Relaxed structures from a DFT study of N on Si's site at the Lomer edge dislocation in Si (Fd-3m)

They can include metastable forms and reference structures, such as a clean host or a free molecule. Learned potentials proposed many of the starting structures, and made any amorphous part.

The defect in the dipole's cell (NSi559, net moment 0.9 μB), relaxed in r2SCAN:
560
Lattice="19.118 -19.3038 -1.9265 19.1181 19.3038 1.9234 0 0 15.3992" pbc="T T T"
Si 19.198 -17.249 -0.002
Si 21.215 -15.866 -0.002
Si 17.389 -15.841 -0.001
Si 15.895 -11.676 0.002
Si 19.625 -11.739 -0.003
Si 23.469 -11.73 -0.003
Si 12.072 -11.636 -0.05
Si 14.008 -10.351 -0.033
Si 25.45 -10.363 -0.003
Si 17.783 -10.314 0
Si 21.551 -10.342 -0.003
Si 8.276 -6.478 -0.001
Si 12.115 -6.476 -0.001
Si 15.823 -6.317 0.001
Si 19.534 -6.191 -0.001
Si 23.4 -6.157 -0.002
Si 27.351 -6.025 -0.002
Si 31.271 -6.025 -0.003
Si 10.195 -5.241 -0.001
Si 6.493 -5.027 -0.001
Si 13.898 -5.026 -0.001
Si 17.578 -4.821 0
Si 21.398 -4.801 -0.001
Si 25.294 -4.727 -0.003
Si 33.331 -4.727 -0.003
Si 29.312 -4.558 -0.001
Si 9.005 -1.246 -0.001
Si 11.388 -1.246 0
Si 5.409 -0.767 0
Si 14.982 -0.765 -0.001
Si 1.537 -0.711 0
Si 18.851 -0.71 -0.002
Si 22.728 -0.66 -0.005
Si 35.894 -0.659 -0.007
Si 26.678 -0.489 -0.035
Si 31.942 -0.489 -0.035
Si 29.312 3.995 1.809
Si 18.85 -18.593 1.924
Si 17.582 -14.484 1.924
Si 21.396 -14.494 1.922
Si 19.533 -13.104 1.923
Si 23.398 -13.132 1.922
Si 15.829 -12.992 1.924
Si 14.024 -9.054 1.902
Si 10.194 -9.028 1.919
Si 17.783 -8.982 1.925
Si 21.553 -8.95 1.922
Si 25.45 -8.927 1.922
Si 29.311 -8.919 1.922
Si 8.266 -7.761 1.92
Si 12.122 -7.76 1.919
Si 15.871 -7.652 1.913
Si 19.628 -7.559 1.924
Si 23.472 -7.56 1.922
Si 27.377 -7.473 1.922
Si 10.195 -3.998 1.926
Si 6.585 -3.728 1.925
Si 13.807 -3.725 1.925
Si 17.389 -3.467 1.926
Si 21.22 -3.429 1.922
Si 25.175 -3.313 1.91
Si 33.447 -3.31 1.91
Si 29.31 -3.086 1.917
Si 8.507 -2.482 1.924
Si 11.884 -2.482 1.925
Si 4.987 -2.103 1.925
Si 15.405 -2.1 1.924
Si 19.199 -2.054 1.925
Si 23.061 -2.009 1.921
Si 35.564 -2.01 1.919
Si 27.073 -1.849 1.906
Si 31.548 -1.848 1.905
Si 7.94 1.895 1.924
Si 12.451 1.895 1.923
Si 3.938 2.021 1.924
Si 16.45 2.022 1.923
Si 20.305 2.053 1.923
Si 24.1 2.102 1.924
Si 34.519 2.105 1.923
Si 27.623 2.491 1.927
Si 31 2.49 1.927
Si 10.196 3.113 1.923
Si 6.044 3.344 1.924
Si 14.345 3.345 1.923
Si 18.29 3.439 1.923
Si 22.112 3.462 1.924
Si 25.695 3.726 1.921
Si 32.924 3.729 1.921
Si 8.257 7.488 1.923
Si 12.13 7.488 1.923
Si 16.035 7.573 1.923
Si 19.879 7.564 1.922
Si 23.61 7.626 1.925
Si 27.434 7.667 1.875
Si 10.194 8.933 1.923
Si 14.056 8.94 1.923
Si 17.954 8.96 1.923
Si 21.722 8.989 1.924
Si 25.497 8.951 1.891
Si 29.311 8.997 1.911
Si 23.686 12.985 1.925
Si 16.106 13.147 1.924
Si 19.974 13.111 1.924
Si 18.11 14.502 1.924
Si 21.932 14.481 1.925
Si 19.201 -17.249 3.848
Si 21.217 -15.865 3.848
Si 17.392 -15.841 3.848
Si 15.894 -11.681 3.849
Si 19.631 -11.736 3.849
Si 23.471 -11.728 3.848
Si 12.113 -11.578 3.85
Si 25.451 -10.361 3.848
Si 14.037 -10.312 3.849
Si 17.784 -10.318 3.849
Si 21.555 -10.339 3.849
Si 8.275 -6.489 3.849
Si 12.115 -6.487 3.848
Si 15.809 -6.341 3.848
Si 19.533 -6.191 3.847
Si 23.403 -6.151 3.843
Si 27.351 -6.021 3.845
Si 31.271 -6.022 3.845
Si 10.195 -5.251 3.849
Si 6.495 -5.034 3.849
Si 13.895 -5.032 3.848
Si 17.566 -4.837 3.848
Si 21.398 -4.799 3.846
Si 25.297 -4.716 3.84
Si 33.326 -4.717 3.839
Si 29.312 -4.555 3.844
Si 9.005 -1.246 3.848
Si 11.388 -1.246 3.849
Si 5.412 -0.768 3.849
Si 14.979 -0.766 3.848
Si 1.542 -0.711 3.849
Si 18.846 -0.709 3.848
Si 22.719 -0.662 3.848
Si 35.902 -0.66 3.846
Si 26.662 -0.528 3.847
Si 31.957 -0.527 3.847
Si 7.547 0.543 3.849
Si 12.845 0.544 3.848
Si 3.605 0.667 3.849
Si 16.786 0.669 3.848
Si 20.656 0.711 3.848
Si 24.527 0.772 3.85
Si 34.095 0.773 3.848
Si 28.121 1.259 3.848
Si 10.194 4.576 3.849
Si 6.171 4.743 3.849
Si 14.216 4.744 3.848
Si 18.107 4.81 3.848
Si 21.92 4.818 3.848
Si 25.603 5.025 3.847
Si 33.019 5.027 3.846
Si 29.311 5.213 3.797
Si 8.233 6.04 3.849
Si 12.156 6.04 3.849
Si 16.107 6.171 3.848
Si 19.97 6.199 3.849
Si 23.674 6.31 3.847
Si 27.401 6.454 3.839
Si 31.22 6.455 3.838
Si 25.483 10.248 3.826
Si 21.724 10.32 3.849
Si 14.055 10.376 3.848
Si 17.953 10.352 3.848
Si 23.636 11.65 3.837
Si 16.034 11.742 3.848
Si 19.879 11.743 3.849
Si 12.129 11.83 3.848
Si 18.287 15.875 3.847
Si 20.311 17.247 3.85
Si 30.499 1.26 3.85
Si 22.121 15.835 3.851
Si 18.852 -18.595 5.772
Si 17.581 -14.485 5.773
Si 21.396 -14.494 5.773
Si 19.533 -13.105 5.773
Si 23.398 -13.132 5.773
Si 15.828 -12.992 5.774
Si 14.024 -9.053 5.795
Si 10.195 -9.028 5.78
Si 17.784 -8.981 5.773
Si 21.556 -8.945 5.773
Si 25.451 -8.924 5.773
Si 29.311 -8.916 5.772
Si 8.265 -7.761 5.779
Si 12.123 -7.759 5.778
Si 15.872 -7.651 5.784
Si 19.629 -7.556 5.773
Si 23.477 -7.552 5.773
Si 27.377 -7.468 5.773
Si 10.195 -3.999 5.771
Si 6.586 -3.728 5.772
Si 13.807 -3.726 5.771
Si 17.387 -3.469 5.769
Si 21.217 -3.431 5.772
Si 25.164 -3.329 5.773
Si 33.458 -3.328 5.772
Si 29.31 -3.097 5.772
Si 8.507 -2.482 5.772
Si 11.884 -2.482 5.772
Si 4.989 -2.104 5.773
Si 15.404 -2.101 5.772
Si 19.195 -2.056 5.77
Si 23.057 -2.013 5.773
Si 35.568 -2.014 5.771
Si 27.058 -1.88 5.772
Si 31.562 -1.881 5.772
Si 7.941 1.895 5.774
Si 12.45 1.895 5.773
Si 3.94 2.022 5.774
Si 16.448 2.022 5.772
Si 20.301 2.053 5.773
Si 24.097 2.103 5.773
Si 34.522 2.105 5.772
Si 27.618 2.487 5.772
Si 31.001 2.489 5.773
Si 10.196 3.113 5.773
Si 6.045 3.344 5.774
Si 14.343 3.346 5.773
Si 18.287 3.44 5.773
Si 22.109 3.462 5.773
Si 25.694 3.726 5.773
Si 32.925 3.728 5.772
Si 29.308 3.995 5.773
Si 8.258 7.489 5.774
Si 12.129 7.489 5.774
Si 16.033 7.574 5.774
Si 19.874 7.567 5.774
Si 23.611 7.621 5.773
Si 27.392 7.725 5.773
Si 10.194 8.935 5.774
Si 14.055 8.942 5.774
Si 17.95 8.964 5.774
Si 21.721 8.984 5.773
Si 25.468 8.99 5.773
Si 29.312 9.003 5.773
Si 23.7 12.961 5.772
Si 19.975 13.111 5.772
Si 16.103 13.153 5.768
Si 18.111 14.504 5.772
Si 21.943 14.465 5.772
Si 19.198 -17.251 7.698
Si 21.215 -15.867 7.697
Si 17.39 -15.842 7.697
Si 15.895 -11.676 7.696
Si 19.626 -11.737 7.699
Si 23.469 -11.729 7.698
Si 12.072 -11.636 7.749
Si 14.008 -10.351 7.73
Si 25.45 -10.362 7.697
Si 17.783 -10.313 7.697
Si 21.552 -10.34 7.697
Si 8.275 -6.477 7.699
Si 12.116 -6.476 7.699
Si 15.824 -6.316 7.697
Si 19.536 -6.189 7.698
Si 23.405 -6.149 7.702
Si 27.352 -6.02 7.7
Si 31.27 -6.021 7.7
Si 10.195 -5.241 7.699
Si 6.492 -5.027 7.699
Si 13.899 -5.025 7.699
Si 17.578 -4.82 7.697
Si 21.4 -4.798 7.699
Si 25.298 -4.716 7.705
Si 33.325 -4.716 7.705
Si 29.312 -4.554 7.701
Si 9.005 -1.247 7.696
Si 11.387 -1.247 7.697
Si 5.412 -0.769 7.698
Si 14.979 -0.766 7.697
Si 1.543 -0.713 7.698
Si 18.845 -0.712 7.696
Si 22.719 -0.662 7.699
Si 35.902 -0.661 7.697
Si 26.662 -0.529 7.698
Si 31.957 -0.528 7.698
Si 7.548 0.543 7.698
Si 12.845 0.544 7.697
Si 3.606 0.666 7.698
Si 16.786 0.669 7.696
Si 20.655 0.709 7.696
Si 24.527 0.772 7.696
Si 34.095 0.773 7.696
Si 28.121 1.258 7.696
Si 30.499 1.26 7.696
Si 10.194 4.575 7.698
Si 6.171 4.743 7.699
Si 14.216 4.743 7.698
Si 18.107 4.809 7.698
Si 21.92 4.818 7.698
Si 25.603 5.025 7.699
Si 33.019 5.027 7.699
Si 29.311 5.212 7.749
Si 8.233 6.04 7.699
Si 12.156 6.04 7.698
Si 16.107 6.171 7.698
Si 19.97 6.198 7.697
Si 23.674 6.31 7.698
Si 27.401 6.453 7.708
Si 31.22 6.455 7.707
Si 25.483 10.249 7.719
Si 21.723 10.322 7.697
Si 14.054 10.38 7.699
Si 17.949 10.358 7.699
Si 19.878 11.746 7.698
Si 23.635 11.651 7.708
Si 12.129 11.834 7.699
Si 16.029 11.752 7.699
Si 22.123 15.834 7.694
Si 18.29 15.873 7.698
Si 20.314 17.245 7.695
Si 18.84 -18.593 9.623
Si 17.575 -14.488 9.624
Si 21.392 -14.496 9.623
Si 19.529 -13.107 9.624
Si 23.395 -13.134 9.622
Si 15.84 -12.978 9.621
Si 10.195 -9.015 9.628
Si 14.044 -9.019 9.622
Si 17.787 -8.978 9.622
Si 21.556 -8.949 9.622
Si 25.451 -8.926 9.622
Si 29.311 -8.919 9.622
Si 8.263 -7.751 9.626
Si 12.125 -7.749 9.625
Si 15.89 -7.63 9.621
Si 19.632 -7.556 9.622
Si 23.474 -7.559 9.623
Si 27.377 -7.473 9.622
Si 10.195 -3.994 9.623
Si 6.584 -3.723 9.624
Si 13.809 -3.721 9.623
Si 17.392 -3.462 9.623
Si 21.221 -3.429 9.625
Si 25.176 -3.312 9.636
Si 33.447 -3.31 9.635
Si 29.31 -3.086 9.628
Si 8.507 -2.478 9.623
Si 11.885 -2.479 9.623
Si 4.986 -2.1 9.624
Si 15.407 -2.097 9.623
Si 19.201 -2.051 9.624
Si 23.061 -2.009 9.626
Si 35.563 -2.01 9.624
Si 27.074 -1.849 9.64
Si 31.547 -1.848 9.64
Si 7.94 1.895 9.623
Si 12.451 1.895 9.623
Si 3.938 2.021 9.624
Si 16.45 2.021 9.622
Si 20.305 2.051 9.622
Si 24.1 2.102 9.622
Si 34.518 2.104 9.621
Si 27.623 2.49 9.618
Si 31 2.49 9.619
Si 10.196 3.112 9.623
Si 6.045 3.343 9.623
Si 14.345 3.345 9.622
Si 18.29 3.438 9.623
Si 22.112 3.461 9.622
Si 25.695 3.726 9.625
Si 32.924 3.729 9.624
Si 8.257 7.489 9.623
Si 12.13 7.489 9.623
Si 16.035 7.574 9.623
Si 19.878 7.565 9.623
Si 23.61 7.626 9.62
Si 10.194 8.935 9.623
Si 14.056 8.942 9.623
Si 17.952 8.962 9.623
Si 21.722 8.989 9.621
Si 29.312 8.997 9.634
Si 23.685 12.986 9.621
Si 19.972 13.113 9.623
Si 16.101 13.154 9.628
Si 18.109 14.505 9.624
Si 21.931 14.482 9.622
Si 29.312 3.994 9.737
Si 27.434 7.667 9.672
Si 25.497 8.951 9.654
Si 19.148 -17.244 11.548
Si 21.186 -15.866 11.547
Si 17.322 -15.837 11.548
Si 15.903 -11.671 11.548
Si 19.632 -11.737 11.547
Si 23.472 -11.73 11.547
Si 12.131 -11.559 11.549
Si 25.452 -10.363 11.547
Si 14.053 -10.296 11.548
Si 17.791 -10.311 11.548
Si 21.556 -10.341 11.547
Si 8.274 -6.474 11.549
Si 12.116 -6.472 11.548
Si 15.823 -6.317 11.548
Si 19.534 -6.191 11.548
Si 23.401 -6.157 11.548
Si 27.351 -6.024 11.547
Si 31.271 -6.025 11.547
Si 10.195 -5.239 11.548
Si 6.491 -5.025 11.549
Si 13.899 -5.023 11.548
Si 17.577 -4.821 11.548
Si 21.399 -4.801 11.548
Si 25.294 -4.727 11.548
Si 33.331 -4.727 11.548
Si 29.312 -4.558 11.546
Si 9.005 -1.244 11.548
Si 11.388 -1.244 11.549
Si 5.409 -0.766 11.55
Si 14.983 -0.764 11.548
Si 18.853 -0.708 11.55
Si 7.545 0.544 11.549
Si 12.848 0.545 11.548
Si 3.599 0.667 11.549
Si 16.792 0.669 11.547
Si 20.667 0.71 11.546
Si 24.54 0.772 11.547
Si 34.081 0.773 11.545
Si 10.194 4.575 11.548
Si 6.169 4.742 11.548
Si 14.218 4.743 11.548
Si 18.112 4.808 11.549
Si 21.927 4.815 11.548
Si 25.587 5.04 11.541
Si 33.035 5.042 11.541
Si 8.232 6.039 11.548
Si 12.157 6.04 11.548
Si 16.11 6.17 11.548
Si 19.974 6.197 11.549
Si 23.663 6.324 11.545
Si 21.72 10.324 11.546
Si 25.463 10.283 11.546
Si 14.054 10.377 11.548
Si 17.951 10.353 11.548
Si 16.032 11.743 11.548
Si 19.875 11.745 11.547
Si 23.617 11.672 11.545
Si 12.129 11.831 11.549
Si 22.118 15.84 11.548
Si 20.308 17.25 11.548
Si 1.535 -0.709 11.551
Si 22.728 -0.66 11.552
Si 35.894 -0.659 11.55
Si 26.678 -0.489 11.581
Si 31.94 -0.489 11.581
Si 28.13 1.331 11.577
Si 30.489 1.332 11.579
Si 27.448 6.375 11.624
Si 31.174 6.375 11.624
Si 18.287 15.875 11.55
Si 29.311 5.011 11.848
Si 18.841 -18.594 13.474
Si 17.574 -14.487 13.471
Si 21.392 -14.496 13.471
Si 19.529 -13.107 13.47
Si 23.395 -13.134 13.471
Si 15.84 -12.977 13.475
Si 10.195 -9.015 13.47
Si 14.044 -9.019 13.475
Si 17.787 -8.979 13.474
Si 21.555 -8.95 13.472
Si 25.451 -8.927 13.472
Si 29.311 -8.92 13.472
Si 8.263 -7.751 13.472
Si 12.125 -7.749 13.472
Si 15.89 -7.63 13.476
Si 19.632 -7.557 13.473
Si 23.474 -7.56 13.472
Si 27.377 -7.474 13.472
Si 10.195 -3.994 13.474
Si 6.585 -3.724 13.474
Si 13.808 -3.722 13.474
Si 17.39 -3.464 13.473
Si 21.218 -3.433 13.473
Si 25.164 -3.33 13.472
Si 33.459 -3.328 13.472
Si 29.31 -3.098 13.473
Si 8.507 -2.479 13.473
Si 11.884 -2.479 13.474
Si 4.987 -2.102 13.474
Si 15.406 -2.099 13.473
Si 19.199 -2.054 13.473
Si 23.059 -2.016 13.473
Si 35.566 -2.016 13.472
Si 27.06 -1.878 13.472
Si 31.56 -1.88 13.472
Si 7.933 1.896 13.474
Si 12.458 1.895 13.473
Si 3.917 2.023 13.474
Si 16.471 2.023 13.473
Si 20.355 2.057 13.473
Si 24.206 2.108 13.473
Si 34.413 2.11 13.472
Si 27.834 2.718 13.472
Si 30.785 2.72 13.473
Si 10.196 3.114 13.473
Si 6.034 3.344 13.473
Si 14.355 3.346 13.473
Si 18.32 3.438 13.473
Si 22.179 3.466 13.472
Si 25.783 3.779 13.473
Si 32.836 3.781 13.472
N 29.31 3.928 13.473
Si 8.258 7.488 13.473
Si 12.129 7.488 13.473
Si 16.033 7.573 13.473
Si 19.873 7.565 13.472
Si 23.602 7.63 13.472
Si 27.375 7.744 13.473
Si 10.195 8.933 13.473
Si 14.055 8.941 13.473
Si 17.95 8.961 13.473
Si 21.714 8.991 13.472
Si 25.451 9.006 13.472
Si 29.312 9.004 13.472
Si 23.686 12.985 13.472
Si 16.106 13.147 13.473
Si 19.974 13.111 13.473
Si 18.11 14.502 13.473
Si 21.932 14.481 13.473
Si 29.311 5.012 15.097
Si 27.448 6.375 15.322
Si 31.173 6.376 15.321
Si 7.545 0.543 15.399
Si 12.847 0.544 15.399
Si 3.6 0.666 15.4
Si 16.791 0.669 15.398
Si 20.666 0.709 15.399
Si 24.54 0.772 15.398
Si 34.082 0.773 15.398
Si 28.13 1.331 15.367
Si 30.49 1.332 15.367
Si 10.194 4.575 15.398
Si 6.169 4.742 15.398
Si 14.218 4.743 15.397
Si 18.112 4.808 15.396
Si 21.928 4.815 15.396
Si 25.587 5.041 15.404
Si 33.035 5.043 15.404
Si 8.232 6.039 15.398
Si 12.157 6.039 15.397
Si 16.11 6.17 15.397
Si 19.975 6.196 15.395
Si 23.663 6.324 15.399
Si 21.72 10.324 15.398
Si 25.463 10.283 15.399
Si 14.054 10.377 15.398
Si 17.95 10.353 15.398
Si 16.032 11.743 15.398
Si 19.875 11.745 15.398
Si 23.617 11.673 15.4
Si 12.128 11.83 15.398
Si 22.12 15.838 15.398
Si 18.29 15.871 15.398
Si 20.31 17.247 15.398
